Relaxed structures from a DFT study of Al on Ga's site next to interstitial O in InGaZnO4 (P2/m)

They can include metastable forms and reference structures, such as a clean host or a free molecule. Learned potentials proposed many of the starting structures, and made any amorphous part.

A periodic cell (AlGa23In24O97Zn24), relaxed in DD-r2SCAN (24.7% exact exchange):
169
Lattice="-9.4467 3.2725 -8.5453 -1.9887 -9.8174 8.5453 -7.7065 6.545 8.5453" pbc="T T T"
O -11.428 4.979 -5.436
O -8.569 3.235 -5.256
In -10.531 -0.065 -4.456
In -10.534 3.338 -4.446
In -7.499 1.633 -4.335
O -6.575 -0.007 -3.286
O -10.187 1.633 -3.275
O -12.372 3.315 -3.304
O -9.539 -1.605 -3.188
O -8.903 1.633 -2.68
Zn -12.301 0.029 -1.351
Ga -9.502 -1.59 -1.254
Zn -6.652 0.02 -1.312
Zn -12.303 3.25 -1.338
Zn -6.638 3.254 -1.308
Zn -12.362 6.527 -1.295
Ga -3.787 1.644 -1.234
Ga -9.496 4.857 -1.246
Ga -15.216 8.187 -1.225
O -4.688 0.011 -1.054
O -10.391 -3.241 -1.049
O -10.339 0.07 -0.972
O -10.338 3.199 -0.968
O -7.676 -1.608 -0.942
O -13.358 1.636 -0.933
Al -9.395 1.635 -0.924
O -13.366 4.88 -0.92
O -7.579 1.64 -0.711
O -9.501 -4.905 0.918
O -9.482 -1.641 0.94
O -3.808 -1.643 0.856
O -3.783 1.636 0.904
O -15.196 4.912 0.924
O -9.471 4.903 0.943
O -15.197 8.187 0.936
O -12.459 -3.252 1.005
O -6.771 -3.273 1.017
O -12.449 0.012 1.046
O -1.043 0.014 1.049
O -9.446 1.634 0.964
O -12.452 3.27 1.042
O -12.458 6.536 1.016
O -6.734 -0.041 1.108
O -6.718 3.306 1.116
Ga -7.667 -4.909 1.226
Ga -13.353 -1.616 1.22
Ga -1.969 -1.636 1.161
Ga -13.354 1.64 1.223
Ga -13.361 4.899 1.223
Zn -10.506 -6.544 1.296
Zn -10.501 -3.264 1.314
Zn -4.806 -3.274 1.296
Ga -7.661 -1.643 1.255
Zn -10.494 -0.015 1.331
Zn -4.78 -0.006 1.313
Ga -7.577 1.636 1.287
Zn -10.496 3.283 1.331
Zn -16.215 6.548 1.289
O -2.056 -1.635 3.058
O -13.33 8.174 3.132
O -7.675 -4.917 3.151
O -7.674 -1.653 3.185
O -13.368 -1.627 3.156
O -13.374 1.642 3.16
O -7.651 1.638 3.193
O -13.374 4.909 3.154
O -7.659 4.924 3.181
O -10.551 -3.29 3.289
O -4.858 -3.276 3.259
O -10.536 -0.004 3.295
O -4.842 0.01 3.281
O -16.269 3.289 3.273
O -10.539 3.263 3.294
O -4.824 3.292 3.286
O -10.532 6.537 3.271
O -16.273 6.579 3.282
In -6.699 -6.541 4.264
In -9.589 -4.93 4.298
In -3.889 -4.924 4.26
In -12.439 -3.261 4.287
In -6.73 -3.282 4.281
In -15.285 -1.623 4.274
In -9.578 -1.65 4.293
In -3.879 -1.637 4.28
In -12.433 0.004 4.273
In -6.718 -0.008 4.288
In -15.291 1.647 4.267
In -9.573 1.631 4.299
In -3.889 1.659 4.284
In -12.438 3.274 4.28
In -6.714 3.285 4.281
In -15.302 4.925 4.286
In -9.567 4.906 4.281
In -12.406 6.532 4.274
O -2.927 -3.315 5.228
O -2.892 -6.551 5.264
O -8.564 -6.548 5.265
O -14.323 -3.257 5.28
O -8.614 -3.294 5.286
O -14.322 0.011 5.271
O -8.605 -0.008 5.288
O -14.333 3.282 5.269
O -8.6 3.275 5.285
O -5.757 -8.178 5.383
O -11.527 -4.942 5.369
O -5.777 -4.911 5.388
O -11.493 -1.639 5.396
O -5.778 -1.643 5.397
O -17.209 1.638 5.39
O -11.493 1.631 5.393
O -5.787 1.648 5.404
O -11.475 4.901 5.394
Zn -2.916 -6.519 7.238
Zn -14.363 0.004 7.242
Zn -14.379 3.286 7.247
Zn -8.632 3.269 7.246
Zn -8.64 6.555 7.238
Ga -5.75 -4.896 7.319
Zn -8.638 -3.295 7.259
Ga -11.49 -1.659 7.323
Ga -5.749 -1.637 7.326
Zn -8.632 -0.017 7.256
Ga -11.506 1.629 7.317
Ga -5.755 1.632 7.328
Ga -17.213 1.653 7.322
Ga -11.508 4.907 7.321
O -6.66 -6.53 7.516
O -12.377 -3.31 7.511
O -6.665 -3.269 7.521
O -18.111 0.006 7.524
O -12.395 -0.019 7.513
O -6.66 -0.003 7.522
O -12.41 3.264 7.488
O -6.666 3.275 7.533
O -3.937 -8.168 7.627
O -9.656 -4.941 7.616
O -3.915 -4.871 7.613
O -9.658 -1.654 7.621
O -15.372 -1.643 7.63
O -15.384 1.638 7.621
O -9.662 1.633 7.622
O -9.655 4.911 7.633
O -11.495 1.637 9.436
O -5.735 -4.9 9.464
O -11.475 -1.645 9.461
O -5.739 -1.634 9.463
O -8.733 -0.016 9.544
O -8.733 -3.279 9.569
O -14.462 0.006 9.562
O -8.745 3.261 9.589
Ga -3.935 -8.153 9.722
Ga -15.346 -1.64 9.745
Ga -9.656 1.615 9.713
Ga -9.636 -4.908 9.794
Zn -12.482 -3.287 9.841
Zn -6.762 -3.27 9.842
Ga -9.641 -1.646 9.764
Zn -12.496 -0.006 9.827
Zn -6.765 -0.001 9.844
Zn -6.751 -6.528 9.853
O -9.69 1.57 11.643
O -9.641 -1.641 11.693
O -6.813 -3.263 11.817
O -12.534 -0.011 11.8
In -8.699 -3.268 12.823
In -11.557 -1.64 12.807
In -8.708 -0.01 12.826
O -10.59 -3.267 13.822
O -7.756 -4.899 13.944

A periodic cell (AlGa23In24O97Zn24, charge +2), relaxed in r2SCAN:
169
Lattice="-9.5138 3.2959 -8.5977 -2.0024 -9.8877 8.5977 -7.7605 6.5918 8.5977" pbc="T T T"
O -11.422 4.904 -5.446
O -8.605 3.297 -5.296
In -7.616 1.644 -4.284
In -10.46 -0.074 -4.191
In -10.446 3.361 -4.211
O -6.607 -0.016 -3.283
O -12.373 3.281 -3.347
O -9.573 1.648 -3.184
O -9.519 -1.706 -3.149
Zn -12.452 6.589 -1.355
Zn -12.462 -0.006 -1.282
Zn -6.683 -0.013 -1.301
Zn -12.457 3.29 -1.307
Zn -6.699 3.289 -1.295
Ga -15.303 8.238 -1.264
Ga -9.566 -1.663 -1.201
Ga -9.568 1.637 -1.223
Ga -3.802 1.621 -1.215
Ga -9.566 4.96 -1.209
O -10.485 -0.01 -1.087
O -10.482 3.298 -1.059
O -10.485 -3.307 -1.019
O -7.712 -1.647 -0.888
O -4.672 -0.087 -0.882
O -7.716 1.629 -0.941
O -13.465 4.94 -0.938
O -9.541 -4.937 0.918
Al -1.645 -1.666 0.914
O -9.584 -1.63 0.906
O -0.964 -0.022 0.932
O -12.581 0.052 0.946
O -9.574 1.632 0.889
O -3.771 1.626 0.949
O -15.301 4.938 0.911
O -9.559 4.933 0.926
O -15.308 8.238 0.925
O -12.554 -3.297 1.027
O -6.805 0.009 1.04
O -12.584 3.226 0.954
O -6.792 3.284 1.009
O -6.772 -3.289 1.058
O -12.556 6.579 1.055
Ga -7.697 -4.949 1.228
Ga -13.465 -1.646 1.216
Ga -7.731 -1.643 1.228
Ga -7.727 1.659 1.219
Ga -13.458 4.927 1.187
Zn -10.519 -6.581 1.326
Zn -10.58 -3.296 1.299
Zn -10.599 0.004 1.327
Zn -10.586 3.284 1.264
Zn -16.265 6.577 1.337
Zn -4.832 -3.353 1.437
Zn -4.881 0.1 1.389
Ga -13.465 1.635 1.392
O -3.417 -1.638 1.492
O -2.955 -1.235 2.834
O -1.59 -1.688 2.911
O -13.464 4.912 3.137
O -7.684 4.937 3.146
O -7.718 -4.967 3.167
O -13.452 -1.612 3.156
O -7.783 -1.645 3.151
O -13.477 1.633 3.249
O -7.763 1.681 3.158
O -10.642 3.292 3.243
O -10.597 6.619 3.248
O -13.471 8.263 3.16
O -10.626 -3.293 3.276
O -10.676 0.024 3.298
O -16.333 3.277 3.292
O -4.86 3.278 3.266
O -16.365 6.584 3.318
O -4.893 -3.248 3.389
O -4.964 -0.026 3.354
In -9.61 4.952 4.179
In -12.519 6.61 4.186
In -6.756 -6.595 4.335
In -9.637 -4.939 4.298
In -3.882 -4.937 4.293
In -12.524 -3.283 4.263
In -6.838 -3.314 4.276
In -15.393 -1.654 4.261
In -9.677 -1.641 4.302
In -6.863 0.028 4.277
In -3.889 1.622 4.251
In -9.679 1.671 4.293
In -12.522 3.298 4.275
In -6.754 3.292 4.298
In -15.366 4.926 4.312
In -12.525 -0.002 4.396
In -15.408 1.644 4.38
In -4.124 -1.663 4.778
O -8.663 -6.593 5.323
O -2.892 -6.581 5.298
O -14.42 -3.32 5.266
O -8.709 -3.298 5.312
O -2.86 -3.301 5.277
O -14.437 -0.023 5.341
O -8.736 0.032 5.311
O -8.688 3.329 5.286
O -11.549 4.964 5.318
O -5.821 -8.291 5.445
O -11.55 -4.895 5.449
O -5.822 -4.939 5.443
O -11.584 -1.653 5.448
O -17.333 1.647 5.429
O -5.822 1.636 5.421
O -14.377 3.304 5.361
O -6.11 -1.645 5.467
O -11.589 1.716 5.48
Ga -11.567 4.962 7.142
O -4.036 -1.65 7.201
Zn -8.66 3.241 7.233
Zn -8.654 6.637 7.237
Zn -2.94 -6.587 7.28
Zn -8.715 -3.296 7.287
Zn -14.453 0 7.323
Zn -8.715 0 7.288
Zn -14.426 3.317 7.342
Ga -5.82 -4.956 7.378
Ga -5.892 -1.651 7.417
Ga -11.569 -1.631 7.392
Ga -5.81 1.646 7.353
Ga -17.314 1.653 7.372
Ga -11.564 1.688 7.421
O -18.211 -0.006 7.541
O -6.703 3.305 7.525
O -6.717 -6.625 7.585
O -12.493 -3.283 7.593
O -6.755 -3.322 7.62
O -12.47 0.038 7.577
O -6.757 0.022 7.609
O -3.957 -8.247 7.671
O -9.721 -4.946 7.689
O -3.965 -4.949 7.672
O -15.466 -1.664 7.677
O -9.718 -1.642 7.682
O -15.46 1.669 7.677
O -9.72 1.656 7.702
O -12.409 3.414 7.744
O -9.789 4.935 7.724
O -5.795 -4.952 9.525
O -11.553 -1.628 9.515
O -5.724 -1.649 9.462
O -8.703 3.298 9.531
O -8.796 -3.288 9.64
O -14.542 -0.001 9.611
O -11.536 1.669 9.568
O -8.783 0.001 9.656
Ga -3.913 -8.262 9.814
Ga -9.698 -4.945 9.8
Ga -15.46 -1.652 9.805
Ga -9.705 -1.644 9.829
Ga -9.665 1.661 9.828
Zn -6.816 -6.595 9.887
Zn -12.576 -3.284 9.86
Zn -6.817 -3.3 9.893
Zn -12.571 0.001 9.923
Zn -6.805 -0.002 9.903
O -9.715 -1.651 11.774
O -9.675 1.68 11.765
O -6.835 -3.271 11.873
O -12.627 0.005 11.903
In -8.748 -3.298 12.873
In -11.638 -1.644 12.904
In -8.751 -0.014 12.869
O -10.669 -3.322 13.886
O -7.797 -4.943 13.992

A periodic cell (AlGa23In24O97Zn24, charge +1, net moment 1 μB), relaxed in r2SCAN:
169
Lattice="-9.5138 3.2959 -8.5977 -2.0024 -9.8877 8.5977 -7.7605 6.5918 8.5977" pbc="T T T"
O -11.537 5.06 -5.493
O -8.64 3.245 -5.303
In -10.619 -0.101 -4.588
In -10.623 3.398 -4.589
In -7.515 1.644 -4.448
O -6.657 0.023 -3.305
O -12.394 3.327 -3.338
O -9.618 -1.586 -3.218
O -10.296 1.648 -3.231
O -9.065 1.645 -2.706
Ga -9.571 -1.601 -1.26
Zn -12.385 0.027 -1.346
Zn -6.702 0.021 -1.309
Zn -12.387 3.276 -1.339
Zn -6.688 3.272 -1.304
Ga -9.567 4.889 -1.254
Zn -12.449 6.572 -1.294
Ga -3.821 1.656 -1.238
Ga -15.325 8.247 -1.236
O -10.466 -3.259 -1.064
O -4.736 0.011 -1.06
O -10.405 0.083 -0.974
O -13.439 1.651 -0.954
O -10.407 3.206 -0.968
O -7.73 -1.617 -0.947
O -13.453 4.907 -0.933
Al -9.491 1.645 -0.826
O -7.678 1.648 -0.737
O -9.573 -4.931 0.925
O -9.553 -1.649 0.941
O -3.837 -1.649 0.873
O -3.824 1.652 0.894
O -15.3 4.944 0.929
O -9.542 4.932 0.938
O -12.536 -3.264 0.989
O -6.813 -3.293 1.032
O -12.526 0.015 1.037
O -9.52 1.644 1.024
O -12.531 3.294 1.044
O -12.536 6.576 1.006
O -15.3 8.246 0.966
O -6.775 -0.033 1.099
O -1.054 0.025 1.101
O -6.764 3.319 1.095
Ga -7.721 -4.944 1.232
Ga -13.444 -1.623 1.231
Ga -1.98 -1.645 1.152
Ga -13.441 1.653 1.24
Ga -13.451 4.934 1.237
Zn -10.578 -6.586 1.27
Zn -10.574 -3.283 1.329
Zn -4.838 -3.3 1.304
Ga -7.715 -1.652 1.264
Zn -4.812 -0.001 1.327
Ga -7.625 1.646 1.317
Zn -16.327 6.591 1.266
Zn -10.575 -0.033 1.374
Zn -10.576 3.323 1.371
O -2.047 -1.648 3.079
O -13.388 8.23 3.136
O -7.735 -4.961 3.176
O -7.725 -1.657 3.205
O -13.459 -1.632 3.175
O -7.695 1.648 3.226
O -13.465 1.655 3.183
O -7.714 4.949 3.191
O -13.474 4.952 3.182
O -10.629 -3.317 3.311
O -4.873 -3.301 3.283
O -10.611 -0.007 3.331
O -4.861 0.014 3.308
O -16.388 3.316 3.291
O -10.617 3.287 3.327
O -4.861 3.317 3.3
O -16.4 6.639 3.288
O -10.609 6.577 3.287
In -6.746 -6.587 4.304
In -9.66 -4.964 4.332
In -3.916 -4.966 4.3
In -12.526 -3.274 4.328
In -6.777 -3.305 4.301
In -9.642 -1.663 4.335
In -15.392 -1.631 4.298
In -3.905 -1.65 4.313
In -12.522 0.006 4.319
In -6.762 -0.009 4.333
In -9.64 1.642 4.341
In -15.399 1.658 4.294
In -3.917 1.68 4.324
In -12.528 3.298 4.321
In -6.759 3.31 4.316
In -9.633 4.942 4.309
In -15.414 4.958 4.318
In -12.492 6.576 4.317
O -8.659 -6.627 5.298
O -2.915 -6.602 5.308
O -14.428 -3.278 5.324
O -8.67 -3.323 5.327
O -2.883 -3.327 5.252
O -14.429 0.012 5.316
O -8.662 -0.008 5.338
O -14.439 3.309 5.314
O -8.658 3.301 5.328
O -5.799 -8.238 5.421
O -11.623 -5.012 5.388
O -5.817 -4.941 5.424
O -11.572 -1.653 5.44
O -5.806 -1.659 5.434
O -17.33 1.641 5.429
O -11.575 1.647 5.441
O -5.818 1.661 5.448
O -11.555 4.939 5.441
Zn -2.936 -6.562 7.29
Zn -8.698 -3.321 7.31
Zn -14.465 0.008 7.294
Zn -8.69 -0.023 7.313
Zn -14.482 3.31 7.3
Zn -8.694 3.292 7.288
Zn -8.7 6.605 7.266
Ga -5.793 -4.928 7.372
Ga -11.573 -1.674 7.38
Ga -5.784 -1.649 7.38
Ga -11.594 1.64 7.374
Ga -5.793 1.639 7.385
Ga -17.334 1.668 7.371
Ga -11.593 4.944 7.377
O -6.72 -6.574 7.552
O -3.938 -4.897 7.645
O -12.468 -3.342 7.551
O -6.716 -3.289 7.577
O -18.249 0.005 7.595
O -12.489 -0.023 7.563
O -6.707 -0.005 7.572
O -12.505 3.292 7.55
O -6.72 3.301 7.599
O -3.962 -8.233 7.679
O -9.725 -4.981 7.651
O -15.483 -1.655 7.682
O -9.724 -1.671 7.673
O -9.726 1.65 7.676
O -15.491 1.654 7.678
O -9.714 4.951 7.696
O -5.773 -4.94 9.513
O -11.561 -1.662 9.517
O -5.77 -1.646 9.516
O -11.586 1.646 9.487
O -8.789 -3.313 9.619
O -14.556 0.01 9.611
O -8.782 -0.025 9.587
Ga -9.729 1.61 9.75
O -8.809 3.277 9.684
Ga -3.97 -8.194 9.754
Ga -9.704 -4.948 9.847
Ga -15.44 -1.653 9.784
Ga -9.706 -1.665 9.816
Zn -6.799 -6.572 9.916
Zn -12.567 -3.314 9.902
Zn -6.806 -3.293 9.893
Zn -12.585 -0.01 9.89
Zn -6.809 -0.007 9.905
O -9.781 1.54 11.695
O -9.708 -1.655 11.758
O -6.857 -3.285 11.876
O -12.624 -0.009 11.871
In -8.759 -3.294 12.886
In -11.639 -1.654 12.876
In -8.77 -0.021 12.917
O -10.661 -3.29 13.906
O -7.812 -4.93 14.033

A periodic cell (AlGa23In24O97Zn24), relaxed in r2SCAN:
169
Lattice="-9.5138 3.2959 -8.5977 -2.0024 -9.8877 8.5977 -7.7605 6.5918 8.5977" pbc="T T T"
O -11.511 5.016 -5.472
O -8.627 3.259 -5.297
In -10.604 -0.065 -4.486
In -10.607 3.362 -4.476
In -7.552 1.645 -4.364
O -6.622 -0.006 -3.3
O -10.278 1.645 -3.286
O -12.459 3.339 -3.316
O -9.606 -1.615 -3.204
O -8.959 1.645 -2.69
Zn -12.386 0.028 -1.355
Ga -9.571 -1.601 -1.256
Zn -6.7 0.021 -1.317
Zn -12.389 3.274 -1.343
Zn -6.684 3.276 -1.312
Zn -12.45 6.574 -1.299
Ga -3.816 1.655 -1.239
Ga -9.565 4.891 -1.247
Ga -15.324 8.246 -1.228
O -10.47 -3.264 -1.052
O -4.728 0.012 -1.056
O -10.416 0.073 -0.973
O -10.415 3.219 -0.969
O -7.727 -1.618 -0.943
O -13.448 1.647 -0.935
Al -9.465 1.647 -0.931
O -13.457 4.914 -0.922
O -7.634 1.652 -0.718
O -9.572 -4.938 0.92
O -9.553 -1.653 0.941
O -3.839 -1.655 0.86
O -3.812 1.647 0.907
O -15.306 4.947 0.926
O -9.541 4.937 0.944
O -15.306 8.246 0.937
O -12.541 -3.276 1.005
O -6.814 -3.296 1.018
O -12.53 0.012 1.047
O -9.513 1.645 0.969
O -12.533 3.293 1.043
O -12.541 6.583 1.016
O -6.777 -0.04 1.11
O -1.045 0.014 1.051
O -6.76 3.329 1.118
Ga -7.721 -4.944 1.229
Ga -13.446 -1.628 1.224
Ga -1.982 -1.647 1.165
Ga -13.446 1.651 1.226
Ga -13.453 4.934 1.226
Zn -10.58 -6.59 1.3
Zn -10.574 -3.287 1.32
Zn -4.839 -3.298 1.301
Ga -7.714 -1.654 1.257
Zn -10.566 -0.014 1.337
Zn -4.813 -0.006 1.319
Ga -7.629 1.647 1.295
Zn -10.568 3.305 1.337
Zn -16.329 6.595 1.293
O -2.072 -1.647 3.073
O -13.423 8.233 3.147
O -7.73 -4.952 3.168
O -7.729 -1.664 3.201
O -13.462 -1.64 3.172
O -13.469 1.653 3.175
O -7.705 1.65 3.213
O -13.469 4.945 3.17
O -7.714 4.959 3.197
O -10.625 -3.314 3.303
O -4.891 -3.299 3.273
O -10.609 -0.004 3.309
O -4.875 0.01 3.295
O -16.384 3.312 3.286
O -10.613 3.286 3.308
O -4.857 3.315 3.3
O -16.386 6.626 3.293
O -10.605 6.583 3.284
In -6.747 -6.588 4.29
In -9.657 -4.965 4.326
In -3.916 -4.958 4.286
In -12.526 -3.285 4.316
In -6.778 -3.305 4.306
In -9.645 -1.662 4.32
In -15.392 -1.635 4.301
In -3.906 -1.649 4.307
In -12.52 0.003 4.299
In -6.765 -0.008 4.316
In -9.64 1.643 4.327
In -15.398 1.659 4.292
In -3.916 1.671 4.312
In -12.526 3.297 4.305
In -6.76 3.309 4.309
In -9.634 4.941 4.307
In -15.41 4.96 4.311
In -12.494 6.579 4.3
O -8.624 -6.596 5.304
O -2.913 -6.598 5.304
O -14.424 -3.281 5.32
O -8.675 -3.318 5.326
O -2.947 -3.339 5.267
O -14.423 0.012 5.31
O -8.665 -0.008 5.328
O -14.435 3.306 5.308
O -8.661 3.299 5.325
O -5.797 -8.236 5.418
O -11.607 -4.98 5.406
O -5.818 -4.946 5.424
O -11.574 -1.65 5.432
O -5.818 -1.656 5.434
O -17.329 1.65 5.426
O -11.575 1.643 5.429
O -5.828 1.66 5.441
O -11.556 4.935 5.429
Zn -2.937 -6.565 7.286
Zn -8.699 -3.32 7.306
Zn -14.465 0.005 7.289
Zn -8.693 -0.018 7.304
Zn -14.482 3.31 7.294
Zn -8.694 3.292 7.294
Zn -8.701 6.603 7.285
Ga -5.792 -4.932 7.368
Ga -11.572 -1.671 7.372
Ga -5.789 -1.649 7.375
Ga -11.589 1.641 7.365
Ga -5.796 1.643 7.377
Ga -17.336 1.666 7.37
Ga -11.592 4.943 7.368
O -12.504 3.288 7.539
O -6.713 -6.577 7.567
O -12.469 -3.334 7.562
O -6.717 -3.293 7.574
O -18.244 0.006 7.575
O -12.488 -0.019 7.564
O -6.712 -0.003 7.573
O -6.718 3.299 7.585
O -3.962 -8.226 7.675
O -9.72 -4.977 7.666
O -3.939 -4.905 7.663
O -15.477 -1.655 7.678
O -9.723 -1.667 7.67
O -9.728 1.645 7.669
O -15.49 1.651 7.671
O -9.721 4.947 7.681
O -5.777 -4.936 9.52
O -11.558 -1.657 9.516
O -5.781 -1.646 9.519
O -11.578 1.649 9.492
O -8.789 -3.304 9.622
O -14.558 0.007 9.615
O -8.788 -0.016 9.596
O -8.801 3.285 9.643
Ga -3.961 -8.212 9.779
Ga -9.702 -4.944 9.849
Ga -15.452 -1.652 9.8
Ga -9.707 -1.658 9.819
Ga -9.723 1.627 9.77
Zn -6.797 -6.576 9.911
Zn -12.569 -3.311 9.898
Zn -6.809 -3.293 9.899
Zn -12.583 -0.006 9.884
Zn -6.812 -0.001 9.902
O -9.759 1.58 11.711
O -9.709 -1.652 11.762
O -6.86 -3.287 11.882
O -12.621 -0.01 11.865
In -8.76 -3.291 12.901
In -11.638 -1.652 12.885
In -8.769 -0.009 12.906
O -10.665 -3.29 13.913
O -7.81 -4.933 14.032
